Relaxed crystal structures

Ag2PdO2 (Immm), relaxed in r2SCAN+rVV10:
{"group": "Immm", "cell": {"a": 2.99, "b": 4.546, "c": 9.823}, "sites": [["Ag", "4i", 0, 0, 0.3578], ["Pd", "2a", 0, 0, 0], ["O", "4j", 0.5, 0, 0.1414]]}

RbKPdO2 (Imm2), relaxed in r2SCAN+rVV10:
{"group": "Imm2", "cell": {"a": 3.156, "b": 6.077, "c": 8.707}, "sites": [["K", "2b", 0, 0.5, 0.165], ["Rb", "2b", 0, 0.5, 0.8111], ["Pd", "2a", 0, 0, -0.0104], ["O", "4d", 0.5, 0.2181, -0.0069]]}
